Relaxed structures from a DFT study of N in place of O at the head-to-tail 90° domain wall on (011) in polar orthorhombic (Pca21) HfO2

They can include metastable forms and reference structures, such as a clean host or a free molecule. Learned potentials proposed many of the starting structures, and made any amorphous part.

The defect with the wall at one place (Hf88NO175, charge -1), relaxed in r2SCAN+rVV10:
264
Lattice="7.1141 5.2312 0 0 10.4624 0 3.5564 -0.0795 39.3342" pbc="T T T"
O 1.453 3.371 0.312
O 1.453 8.602 0.311
O 4.872 3.72 0.776
O 1.611 6.052 0.815
O 4.872 8.951 0.775
O 1.61 11.283 0.814
Hf 3.173 2.465 0.95
Hf 6.689 7.952 0.852
Hf 6.689 13.184 0.852
O 5.043 6.356 0.997
Hf 3.173 7.697 0.95
O 5.042 11.588 0.997
O 6.789 9.685 2.132
O 6.789 14.916 2.132
O 2.96 4.061 2.506
O 2.96 9.292 2.506
Hf 4.841 5.039 2.617
O 7.16 7.097 2.613
Hf 4.841 10.271 2.616
O 7.16 12.328 2.613
Hf 1.335 5.396 2.766
O 3.199 6.659 2.768
Hf 1.335 10.627 2.766
O 3.199 11.89 2.768
O 4.961 8.54 3.871
O 4.961 13.772 3.871
O 1.153 3.8 4.34
O 1.153 9.031 4.339
Hf 3.004 2.771 4.407
O 5.432 5.919 4.35
Hf 3.005 8.003 4.407
O 5.432 11.151 4.35
O 1.424 1.202 4.615
O 1.424 6.433 4.615
Hf 6.656 7.672 4.555
Hf 6.656 12.903 4.555
O 3.179 4.515 5.628
O 3.179 9.746 5.628
O 3.666 7.139 6.117
O 6.463 9.243 6.122
O 3.666 12.37 6.117
O 6.463 14.474 6.122
Hf 1.205 5.05 6.197
Hf 1.205 10.281 6.196
Hf 4.867 5.386 6.322
Hf 4.867 10.617 6.322
O 6.734 6.617 6.401
O 6.734 11.848 6.401
O 1.384 3.305 7.414
O 1.384 8.537 7.414
O 4.674 3.815 7.892
O 1.886 5.913 7.896
O 4.674 9.046 7.892
O 1.885 11.144 7.896
Hf 6.52 7.997 7.983
Hf 6.52 13.229 7.983
Hf 3.079 2.443 8.105
Hf 3.079 7.675 8.105
O 4.939 6.437 8.18
O 4.939 11.668 8.18
O 6.707 4.491 9.239
O 6.707 9.722 9.239
O 2.898 4.01 9.669
O 7.204 7.115 9.672
O 2.897 9.241 9.669
O 7.204 12.346 9.671
Hf 4.725 5.063 9.765
Hf 4.725 10.294 9.765
Hf 1.304 5.367 9.889
Hf 1.304 10.598 9.89
O 3.127 6.628 9.953
O 3.127 11.859 9.953
O 4.896 3.334 11.008
O 4.896 8.566 11.009
O 1.197 3.767 11.453
O 5.309 5.982 11.451
O 1.197 8.998 11.453
O 5.309 11.213 11.451
Hf 2.974 2.713 11.579
Hf 6.628 7.715 11.645
Hf 2.974 7.944 11.579
Hf 6.628 12.946 11.645
O 1.355 1.149 11.746
O 1.355 6.38 11.746
O 3.165 4.377 13.019
O 3.164 9.608 13.021
O 6.496 4.113 13.066
O 6.496 9.344 13.066
O 3.513 1.781 13.302
O 3.513 7.012 13.302
O 6.585 6.723 13.447
Hf 8.273 10.278 13.36
O 6.584 11.954 13.446
Hf 8.273 15.51 13.361
Hf 4.892 5.361 13.467
Hf 4.893 10.593 13.468
O 1.37 3.317 14.603
O 1.369 8.549 14.604
O 5.067 3.691 15.072
O 8.3 6 15.14
O 5.068 8.923 15.072
O 8.298 11.231 15.139
Hf 3.247 2.687 15.192
Hf 3.248 7.92 15.191
O 4.892 6.329 15.331
Hf 6.763 7.648 15.298
O 4.892 11.56 15.332
Hf 6.763 12.879 15.297
O 3.141 4.424 16.428
O 3.141 9.655 16.43
O 6.974 4.008 16.814
O 6.976 9.239 16.813
O 2.75 1.831 16.933
O 2.749 7.062 16.931
Hf 5.09 4.993 16.953
Hf 5.09 10.225 16.956
Hf 8.592 5.352 17.11
O 6.733 6.602 17.103
Hf 8.593 10.583 17.108
O 6.731 11.833 17.102
O 4.96 3.252 18.163
O 4.962 8.482 18.162
O 8.774 14.227 18.65
O 4.474 5.869 18.665
Hf 6.92 7.964 18.747
O 8.779 8.995 18.65
O 4.474 11.099 18.668
Hf 6.917 13.192 18.746
Hf 3.267 2.391 18.895
O 8.505 6.397 18.946
Hf 3.264 7.628 18.891
O 8.503 11.631 18.945
O 6.735 4.483 19.921
O 6.736 9.721 19.914
O 3.469 3.956 20.435
O 6.241 7.098 20.432
O 3.462 9.191 20.427
O 6.23 12.333 20.434
Hf 8.713 5.003 20.536
Hf 8.716 10.233 20.529
O 3.185 1.331 20.731
Hf 5.051 5.348 20.66
O 3.189 6.564 20.725
Hf 5.047 10.572 20.671
O 8.518 8.475 21.688
O 8.523 13.701 21.689
O 5.261 3.793 22.217
O 7.999 5.858 22.216
O 5.259 9.004 22.187
O 8.01 11.09 22.207
Hf 3.394 2.738 22.312
Hf 3.4 7.964 22.309
Hf 6.83 7.629 22.445
Hf 6.834 12.857 22.433
O 4.976 6.41 22.504
O 4.967 11.648 22.513
O 3.18 9.725 23.445
O 3.194 4.503 23.466
O 2.625 1.902 23.979
O 7.05 3.958 23.996
O 2.684 7.107 24
O 7.043 9.179 24.005
Hf 5.186 5.014 24.088
Hf 5.157 10.258 24.121
Hf 8.626 5.349 24.223
Hf 8.614 10.573 24.219
O 6.757 6.559 24.292
O 6.79 11.814 24.265
O 4.982 3.29 25.265
O 4.981 8.442 25.252
O 4.456 5.859 25.787
O 8.82 9.037 25.787
N 4.464 11.112 25.787
O 8.819 14.245 25.79
Hf 6.975 7.967 25.863
Hf 6.946 13.182 25.86
Hf 3.31 2.339 25.984
Hf 3.287 7.622 25.993
O 8.519 6.409 26.081
O 8.535 11.632 26.076
O 6.763 4.483 27.056
O 6.776 9.688 27.099
O 3.501 3.935 27.585
Hf 8.758 5.003 27.645
O 6.246 7.1 27.566
O 3.491 9.154 27.587
Hf 8.76 10.224 27.641
O 6.296 12.345 27.594
Hf 5.06 10.6 27.693
Hf 5.072 5.337 27.762
O 3.157 1.329 27.907
O 3.206 6.557 27.855
O 8.55 8.491 28.874
O 8.549 13.726 28.869
Hf 3.433 2.723 29.427
O 5.287 3.784 29.363
O 8.016 5.852 29.353
Hf 3.424 7.951 29.422
O 5.262 8.986 29.388
O 8.064 11.099 29.361
Hf 6.849 7.626 29.535
O 4.987 6.381 29.631
O 4.992 11.636 29.635
Hf 6.861 12.845 29.552
O 3.213 9.703 30.647
O 3.227 4.47 30.656
O 9.827 7.095 31.136
O 7.056 9.192 31.148
O 9.839 12.325 31.144
O 7.054 3.956 31.157
Hf 5.209 5.011 31.201
Hf 5.203 10.241 31.182
Hf 8.636 5.341 31.315
Hf 8.645 10.57 31.323
O 6.771 6.579 31.413
O 6.78 11.8 31.42
O 5.011 3.263 32.439
O 5.011 8.501 32.447
O 4.514 5.868 32.916
O 8.831 9 32.922
O 4.509 11.097 32.909
O 8.832 14.232 32.922
Hf 6.988 7.951 32.982
Hf 6.992 13.178 32.986
Hf 3.313 2.393 33.099
Hf 3.315 7.629 33.104
O 8.557 6.383 33.192
O 8.563 11.616 33.198
O 6.798 4.434 34.275
O 6.8 9.667 34.278
O 3.49 3.963 34.699
O 6.304 7.069 34.691
O 3.487 9.196 34.702
O 6.301 12.3 34.691
Hf 8.778 5.017 34.766
Hf 8.781 10.247 34.768
Hf 5.086 5.322 34.887
Hf 5.085 10.552 34.88
O 3.252 1.355 34.961
O 3.255 6.586 34.965
O 8.606 8.53 36.052
O 8.604 13.761 36.05
O 5.187 3.722 36.487
O 8.188 5.935 36.47
O 5.186 8.953 36.486
O 8.189 11.167 36.471
Hf 3.414 2.664 36.577
Hf 6.87 7.67 36.645
Hf 3.412 7.897 36.579
Hf 6.87 12.899 36.645
O 5.022 6.33 36.756
O 5.021 11.56 36.752
O 6.996 4.053 38.115
O 6.996 9.285 38.115
O 10.332 9.551 38.067
O 10.332 14.783 38.067
O 9.985 6.964 38.312
O 9.984 12.195 38.312
Hf 5.221 5.006 38.364
Hf 5.221 10.238 38.362
Hf 8.603 5.314 38.46
O 6.896 6.671 38.456
Hf 8.603 10.545 38.46
O 6.894 11.901 38.456

The defect with the wall at one place (Hf88NO175, charge -1), relaxed in r2SCAN+rVV10:
264
Lattice="7.1141 5.2312 0 0 10.4624 0 3.5564 -0.0795 39.3342" pbc="T T T"
O 1.424 3.353 0.28
O 1.424 8.584 0.28
O 4.839 3.728 0.748
O 4.838 8.96 0.749
O 1.61 6.035 0.817
O 1.612 11.266 0.816
Hf 6.658 7.957 0.868
Hf 6.659 13.187 0.869
Hf 3.144 2.453 0.975
O 5.015 6.367 1.008
Hf 3.143 7.684 0.976
O 5.015 11.597 1.009
O 6.766 9.692 2.106
O 6.766 14.924 2.103
O 2.932 4.044 2.491
O 2.931 9.276 2.491
Hf 4.816 5.03 2.63
O 7.159 7.1 2.607
Hf 4.816 10.262 2.633
O 7.158 12.33 2.609
Hf 1.315 5.389 2.787
O 3.175 6.638 2.781
Hf 1.314 10.62 2.785
O 3.176 11.869 2.78
O 4.946 8.518 3.838
O 4.947 13.751 3.839
O 1.133 3.801 4.327
O 5.433 5.905 4.341
O 1.127 9.032 4.327
O 5.433 11.135 4.345
Hf 2.99 2.766 4.423
Hf 2.987 8 4.423
O 1.404 1.206 4.621
O 1.402 6.435 4.623
Hf 6.643 7.665 4.568
Hf 6.64 12.89 4.572
O 3.172 4.519 5.598
O 3.171 9.758 5.591
O 3.667 7.135 6.108
O 6.445 9.228 6.104
O 3.677 12.369 6.111
O 6.438 14.456 6.112
Hf 1.194 5.04 6.213
Hf 1.192 10.27 6.206
Hf 4.856 5.385 6.337
Hf 4.86 10.609 6.348
O 6.718 6.601 6.401
O 6.722 11.83 6.408
O 1.384 3.275 7.366
O 1.389 8.511 7.365
O 4.646 3.83 7.894
O 1.908 5.895 7.893
O 4.648 9.04 7.864
O 1.897 11.127 7.885
Hf 6.508 8 7.986
Hf 6.514 13.237 7.989
Hf 3.074 2.432 8.111
Hf 3.077 7.666 8.122
O 4.931 6.447 8.181
O 4.939 11.685 8.19
O 6.713 4.539 9.144
O 6.727 9.762 9.121
O 2.857 3.995 9.673
O 7.222 7.143 9.678
O 2.864 9.216 9.682
O 7.282 12.402 9.656
Hf 4.721 5.051 9.766
Hf 4.751 10.294 9.798
Hf 1.282 5.386 9.9
Hf 1.293 10.61 9.897
O 3.117 11.851 9.943
O 3.15 6.596 9.969
O 4.925 3.327 10.943
O 4.925 8.48 10.93
Hf 2.961 2.757 11.537
O 1.088 3.819 11.467
O 5.449 5.896 11.465
Hf 2.932 8.004 11.54
O 1.087 9.074 11.464
N 5.444 11.148 11.464
Hf 6.62 7.659 11.671
Hf 6.598 12.839 11.662
O 1.371 1.206 11.754
O 1.387 6.446 11.758
O 3.143 4.519 12.734
O 3.131 9.726 12.776
O 3.66 7.137 13.244
O 3.61 1.919 13.272
O 6.406 3.973 13.263
O 6.417 9.192 13.265
Hf 8.263 10.272 13.323
Hf 8.262 15.492 13.319
Hf 4.835 5.374 13.441
Hf 4.847 10.637 13.37
O 6.7 6.595 13.532
O 6.749 11.83 13.584
O 1.357 3.3 14.547
O 1.356 8.528 14.552
O 1.841 0.673 15.039
O 4.62 3.821 15.041
O 1.89 5.889 15.031
Hf 6.483 7.988 15.1
O 4.644 9.024 15.065
Hf 6.474 13.222 15.105
Hf 3.046 2.42 15.229
Hf 3.057 7.662 15.214
O 4.919 6.418 15.309
O 4.914 11.673 15.313
O 6.679 4.507 16.334
O 6.692 9.74 16.326
O 2.853 3.993 16.834
O 7.182 7.131 16.821
O 2.85 9.228 16.826
O 7.193 12.363 16.814
Hf 4.698 5.047 16.879
Hf 4.703 10.278 16.86
Hf 8.376 5.376 17.001
Hf 8.384 10.61 16.994
O 3.126 1.375 17.098
O 3.135 6.616 17.091
O 4.895 3.3 18.117
O 4.895 8.538 18.125
O 5.392 5.905 18.595
O 8.188 9.037 18.6
O 5.397 11.134 18.587
O 8.189 14.268 18.6
Hf 2.914 2.752 18.664
Hf 2.918 7.988 18.661
Hf 6.591 7.666 18.782
Hf 6.593 12.892 18.777
O 8.458 6.421 18.876
O 8.463 11.652 18.871
O 3.108 4.471 19.955
O 3.106 9.703 19.957
O 3.605 1.874 20.369
O 6.416 4 20.377
Hf 8.239 5.052 20.446
O 3.603 7.106 20.369
O 6.419 9.233 20.38
Hf 8.242 10.285 20.444
Hf 4.82 5.358 20.565
O 6.651 6.623 20.643
Hf 4.822 10.588 20.558
O 6.654 11.854 20.639
O 8.416 8.567 21.729
O 8.414 13.798 21.731
O 8.83 5.973 22.149
O 8.83 11.204 22.148
O 4.721 3.758 22.166
O 4.721 8.989 22.164
Hf 3.037 2.474 22.322
Hf 3.036 7.707 22.322
Hf 6.495 7.933 22.257
Hf 6.494 13.162 22.255
O 4.884 6.365 22.433
O 4.886 11.595 22.43
O 6.689 4.355 23.748
O 6.69 9.586 23.748
O 2.911 4.091 23.791
O 2.911 9.323 23.79
Hf 4.686 5.042 24.042
O 7.034 6.999 23.991
Hf 4.686 10.274 24.04
O 7.033 12.23 23.99
O 3.011 1.477 24.133
Hf 8.418 5.351 24.138
O 3.01 6.709 24.133
Hf 8.418 10.583 24.137
O 4.897 3.327 25.324
O 4.897 8.558 25.323
O 4.734 6.007 25.827
O 8.594 8.909 25.788
O 4.735 11.238 25.827
O 8.594 14.14 25.787
Hf 6.776 7.911 25.863
Hf 6.777 13.142 25.863
Hf 3.178 2.421 25.963
O 8.422 6.314 26.01
Hf 3.178 7.652 25.963
O 8.421 11.546 26.01
O 6.676 4.412 27.142
O 6.676 9.643 27.143
O 3.391 4.016 27.519
O 3.391 9.247 27.519
Hf 8.624 4.996 27.628
O 6.302 7.056 27.624
Hf 8.624 10.227 27.628
O 6.302 12.287 27.624
O 3.15 1.383 27.781
Hf 5.015 5.353 27.778
O 3.15 6.614 27.782
Hf 5.015 10.584 27.778
O 8.503 8.497 28.882
O 8.502 13.728 28.882
Hf 3.346 2.728 29.419
O 5.197 3.758 29.351
O 8.03 5.876 29.361
Hf 3.346 7.96 29.419
O 5.197 8.989 29.351
O 8.03 11.107 29.361
O 4.927 6.391 29.627
Hf 6.808 7.629 29.566
O 4.927 11.622 29.627
Hf 6.807 12.86 29.567
O 3.171 4.472 30.639
O 3.171 9.703 30.639
O 7.001 3.969 31.134
O 9.798 7.096 31.129
O 7.001 9.2 31.134
O 9.798 12.327 31.129
Hf 5.145 5.007 31.208
Hf 5.145 10.239 31.208
Hf 8.597 5.343 31.333
Hf 8.596 10.574 31.333
O 6.73 6.574 31.412
O 6.73 11.805 31.413
O 4.966 3.262 32.425
O 4.966 8.493 32.425
O 4.464 5.87 32.907
O 8.789 9.003 32.903
O 4.464 11.101 32.907
O 8.789 14.235 32.903
Hf 6.944 7.954 32.994
Hf 6.944 13.185 32.994
Hf 3.27 2.4 33.117
Hf 3.27 7.632 33.117
O 8.525 6.394 33.192
O 8.525 11.625 33.192
O 6.757 4.448 34.25
O 6.757 9.679 34.25
O 3.452 3.967 34.681
O 6.26 7.072 34.683
O 3.452 9.198 34.681
O 6.26 12.303 34.683
Hf 8.739 5.02 34.776
Hf 8.739 10.251 34.776
Hf 5.046 5.323 34.901
Hf 5.046 10.554 34.901
O 3.223 1.354 34.964
O 3.223 6.585 34.964
O 8.568 8.523 36.02
O 8.568 13.754 36.02
O 5.152 3.724 36.464
O 8.155 5.939 36.462
O 5.152 8.955 36.464
O 8.155 11.17 36.462
Hf 3.375 2.669 36.59
Hf 3.375 7.9 36.59
Hf 6.836 7.672 36.656
Hf 6.836 12.903 36.656
O 4.994 6.336 36.757
O 4.994 11.568 36.757
O 10.298 9.564 38.033
O 10.298 14.796 38.032
O 6.968 4.071 38.077
O 6.968 9.302 38.077
O 9.952 6.968 38.313
O 9.952 12.199 38.313
Hf 5.19 5.004 38.372
Hf 5.19 10.235 38.372
Hf 8.571 5.319 38.479
O 6.879 6.681 38.458
Hf 8.571 10.55 38.479
O 6.88 11.912 38.457

The defect with the wall at one place (Hf88NO175, charge -1), relaxed in r2SCAN+rVV10:
264
Lattice="7.1141 5.2312 0 0 10.4624 0 3.5564 -0.0795 39.3342" pbc="T T T"
O 1.45 3.367 0.293
O 1.45 8.598 0.293
O 4.87 3.725 0.76
O 1.615 6.051 0.812
O 4.87 8.956 0.76
O 1.615 11.283 0.812
Hf 6.688 7.955 0.858
Hf 6.688 13.186 0.858
Hf 3.171 2.464 0.958
O 5.04 6.363 0.999
Hf 3.171 7.695 0.958
O 5.041 11.594 0.999
O 6.789 9.691 2.116
O 6.789 14.922 2.116
O 2.956 4.058 2.493
O 2.956 9.289 2.493
Hf 4.84 5.038 2.621
O 7.165 7.1 2.61
Hf 4.839 10.269 2.62
O 7.165 12.331 2.61
Hf 1.334 5.397 2.773
O 3.195 6.654 2.769
Hf 1.334 10.628 2.773
O 3.196 11.885 2.769
O 4.961 8.535 3.853
O 4.961 13.766 3.853
O 1.15 3.804 4.328
O 5.437 5.918 4.343
O 1.15 9.035 4.329
O 5.438 11.149 4.343
Hf 3.004 2.773 4.411
Hf 3.004 8.005 4.411
O 1.42 1.208 4.615
O 1.42 6.439 4.615
Hf 6.655 7.672 4.561
Hf 6.656 12.903 4.561
O 3.179 4.521 5.609
O 3.179 9.753 5.609
O 3.671 7.143 6.11
O 6.459 9.241 6.11
O 3.671 12.373 6.11
O 6.459 14.473 6.111
Hf 1.204 5.05 6.199
Hf 1.204 10.282 6.199
Hf 4.866 5.387 6.328
Hf 4.867 10.618 6.327
O 6.73 6.613 6.399
O 6.73 11.845 6.4
O 1.385 3.301 7.396
O 1.384 8.534 7.396
O 4.671 3.821 7.88
O 1.891 5.913 7.886
O 4.671 9.051 7.878
O 1.89 11.145 7.888
Hf 6.519 7.999 7.984
Hf 6.518 13.232 7.984
Hf 3.079 2.446 8.11
Hf 3.079 7.677 8.109
O 4.935 6.443 8.179
O 4.935 11.675 8.177
O 6.708 4.497 9.225
O 6.707 9.731 9.214
O 2.894 4.012 9.657
O 7.204 7.116 9.665
O 2.897 9.243 9.655
O 7.209 12.35 9.66
Hf 4.725 5.066 9.77
Hf 4.726 10.296 9.764
Hf 1.302 5.369 9.892
O 3.121 6.627 9.949
Hf 1.306 10.599 9.893
O 3.123 11.858 9.95
O 4.895 3.329 10.985
O 4.897 8.564 10.991
O 1.189 3.77 11.436
O 5.3 5.988 11.448
O 1.206 8.998 11.44
O 5.317 11.213 11.441
Hf 2.971 2.721 11.578
Hf 6.625 7.712 11.649
Hf 2.98 7.941 11.583
Hf 6.63 12.954 11.644
O 1.35 1.154 11.743
O 1.351 6.385 11.741
O 6.497 4.131 13.032
O 3.163 4.389 12.988
O 3.172 9.607 13.013
O 6.493 9.347 13.054
O 3.515 1.782 13.289
O 3.505 7.01 13.304
O 6.576 6.721 13.448
Hf 8.272 10.281 13.358
O 6.577 11.966 13.441
Hf 8.276 15.509 13.36
Hf 4.889 5.36 13.489
Hf 4.897 10.602 13.468
O 1.375 3.313 14.576
O 1.363 8.545 14.588
O 5.066 3.685 15.025
O 8.321 6.003 15.127
O 5.079 8.943 15.071
O 8.258 11.212 15.14
Hf 3.249 2.683 15.19
Hf 3.252 7.939 15.19
O 4.879 6.35 15.343
Hf 6.77 7.658 15.291
O 4.89 11.573 15.329
Hf 6.758 12.881 15.307
O 3.131 4.421 16.402
O 3.147 9.672 16.419
O 6.977 4.001 16.826
O 6.984 9.243 16.816
O 2.75 1.837 16.941
O 2.678 7.103 16.911
Hf 5.072 5.011 16.986
Hf 5.099 10.237 16.955
Hf 8.593 5.351 17.111
O 6.772 6.62 17.075
Hf 8.601 10.585 17.113
O 6.721 11.826 17.112
O 4.965 3.226 18.172
O 4.965 8.534 18.174
N 4.488 5.902 18.673
Hf 6.895 7.945 18.737
O 8.765 8.991 18.671
O 4.464 11.098 18.682
Hf 6.93 13.197 18.741
O 8.767 14.248 18.667
Hf 3.264 2.395 18.894
Hf 3.291 7.575 18.878
O 8.493 6.392 18.956
O 8.48 11.632 18.958
O 6.736 9.702 19.949
O 6.751 4.445 19.999
O 6.234 12.326 20.45
O 3.458 3.934 20.471
O 6.285 7.111 20.481
O 3.468 9.172 20.467
Hf 8.72 10.229 20.528
Hf 8.724 15.45 20.526
Hf 5.038 5.368 20.579
Hf 5.048 10.565 20.648
O 3.177 1.326 20.739
O 3.13 6.56 20.785
O 8.526 8.494 21.76
O 8.527 13.72 21.764
O 8.039 5.865 22.247
O 5.26 9.011 22.248
O 7.99 11.082 22.238
Hf 3.396 2.721 22.308
O 5.235 3.752 22.274
Hf 3.405 7.953 22.311
Hf 6.836 7.613 22.438
Hf 6.824 12.855 22.421
O 4.966 6.402 22.518
O 4.962 11.611 22.514
O 3.188 4.475 23.531
O 3.201 9.703 23.537
O 2.695 1.864 24.028
O 7.035 3.956 24.03
O 2.684 7.096 24.021
O 7.032 9.183 24.039
Hf 5.179 5.005 24.067
Hf 5.184 10.237 24.085
Hf 8.619 5.339 24.207
Hf 8.61 10.573 24.2
O 6.752 6.566 24.305
O 6.743 11.808 24.297
O 4.98 3.259 25.314
O 4.98 8.483 25.307
O 4.475 5.862 25.795
O 8.819 9.005 25.81
O 4.479 11.095 25.802
O 8.819 14.236 25.81
Hf 6.967 7.953 25.868
Hf 6.964 13.189 25.863
Hf 3.288 2.389 25.987
Hf 3.286 7.615 25.982
O 8.535 6.388 26.082
O 8.529 11.618 26.077
O 6.767 4.475 27.089
O 6.764 9.705 27.087
O 3.487 3.955 27.588
Hf 8.753 5.004 27.646
O 6.259 7.097 27.579
O 3.491 9.185 27.586
Hf 8.75 10.237 27.644
O 6.262 12.328 27.579
Hf 5.07 5.341 27.759
Hf 5.071 10.573 27.765
O 3.206 1.34 27.859
O 3.203 6.572 27.855
O 8.548 8.485 28.863
O 8.55 13.716 28.865
Hf 3.421 2.724 29.425
O 5.273 3.774 29.363
O 8.047 5.864 29.357
Hf 3.422 7.954 29.424
O 5.274 9.005 29.364
O 8.046 11.095 29.357
Hf 6.855 7.619 29.546
Hf 6.856 12.852 29.545
O 4.99 6.389 29.633
O 4.991 11.621 29.636
O 3.22 4.474 30.641
O 3.22 9.706 30.64
O 7.055 3.959 31.142
O 9.834 7.096 31.135
O 7.055 9.189 31.143
O 9.835 12.327 31.134
Hf 5.204 5.009 31.203
Hf 5.205 10.24 31.205
Hf 8.642 5.341 31.326
Hf 8.641 10.573 31.326
O 6.776 6.573 31.414
O 6.777 11.804 31.414
O 5.009 3.262 32.428
O 5.009 8.493 32.429
O 4.507 5.867 32.91
O 8.833 9.003 32.912
O 4.507 11.099 32.91
O 8.833 14.235 32.912
Hf 6.99 7.951 32.987
Hf 6.99 13.182 32.987
Hf 3.313 2.398 33.109
Hf 3.313 7.629 33.108
O 8.563 6.39 33.193
O 8.563 11.621 33.193
O 6.797 4.444 34.258
O 6.797 9.675 34.258
O 3.49 3.966 34.689
O 6.298 7.073 34.685
O 3.49 9.197 34.689
O 6.298 12.304 34.685
Hf 8.778 5.018 34.771
Hf 8.778 10.25 34.771
Hf 5.085 5.324 34.892
Hf 5.085 10.555 34.892
O 3.256 1.354 34.963
O 3.256 6.586 34.963
O 8.604 8.526 36.032
O 8.604 13.757 36.032
O 5.188 3.726 36.474
O 8.184 5.936 36.464
O 5.188 8.958 36.473
O 8.184 11.167 36.464
Hf 3.412 2.671 36.582
Hf 6.87 7.671 36.649
Hf 3.412 7.902 36.582
Hf 6.87 12.903 36.649
O 5.024 6.337 36.754
O 5.024 11.568 36.754
O 10.331 9.563 38.043
O 10.331 14.795 38.042
O 6.997 4.061 38.096
O 6.997 9.293 38.096
O 9.979 6.971 38.309
O 9.979 12.202 38.309
Hf 5.221 5.009 38.366
Hf 5.221 10.24 38.366
Hf 8.602 5.318 38.467
O 6.9 6.675 38.455
Hf 8.602 10.549 38.467
O 6.9 11.906 38.455
